Relaxed crystal structures

Fe2Ge (Cmcm), relaxed in r2SCAN:
{"group": "Cmcm", "cell": {"a": 4.11, "b": 7.291, "c": 5.061}, "sites": [["Fe", "4a", 0, 0, 0], ["Fe", "4c", 0, 0.3632, 0.25], ["Ge", "4c", 0, 0.6849, 0.25]]}

LuTaFe4 (F-43m), relaxed in r2SCAN:
{"group": "F-43m", "cell": {"a": 7.027}, "sites": [["Lu", "4a", 0, 0, 0], ["Ta", "4c", 0.25, 0.25, 0.25], ["Fe", "16e", 0.6249, 0.6249, 0.6249]]}

Fe7Be2 (R-3), relaxed in r2SCAN:
{"group": "R-3", "cell": {"a": 6.806, "c": 7.277}, "sites": [["Fe", "3a", 0, 0, 0], ["Be", "6c", 0, 0, 0.3381], ["Fe", "18f", 0.3358, 0.0002, 0.1101]]}

Fe6RuBe2 (R-3), relaxed in r2SCAN:
{"group": "R-3", "cell": {"a": 6.907, "c": 7.288}, "sites": [["Ru", "3a", 0, 0, 0], ["Be", "6c", 0, 0, 0.3366], ["Fe", "18f", 0.3374, -0.0009, 0.111]]}

HfFe4Sn (F-43m), relaxed in r2SCAN:
{"group": "F-43m", "cell": {"a": 7.067}, "sites": [["Hf", "4a", 0, 0, 0], ["Sn", "4c", 0.25, 0.25, 0.25], ["Fe", "16e", 0.6266, 0.6266, 0.6266]]}

Y2Fe3Ni (R-3m), relaxed in r2SCAN:
{"group": "R-3m", "cell": {"a": 5.152, "c": 12.87}, "sites": [["Ni", "3a", 0, 0, 0], ["Fe", "9d", 0.5, 0, 0.5], ["Y", "6c", 0, 0, 0.3752]]}

Fe3PdB2 (Fmm2), relaxed in r2SCAN:
{"group": "Fmm2", "cell": {"a": 4.365, "b": 7.367, "c": 7.388}, "sites": [["Pd", "4a", 0, 0, 0.168], ["Fe", "4a", 0, 0, 0.8332], ["Fe", "8c", 0, 0.3332, 0.0033], ["B", "8b", 0.25, 0.25, 0.2571]]}
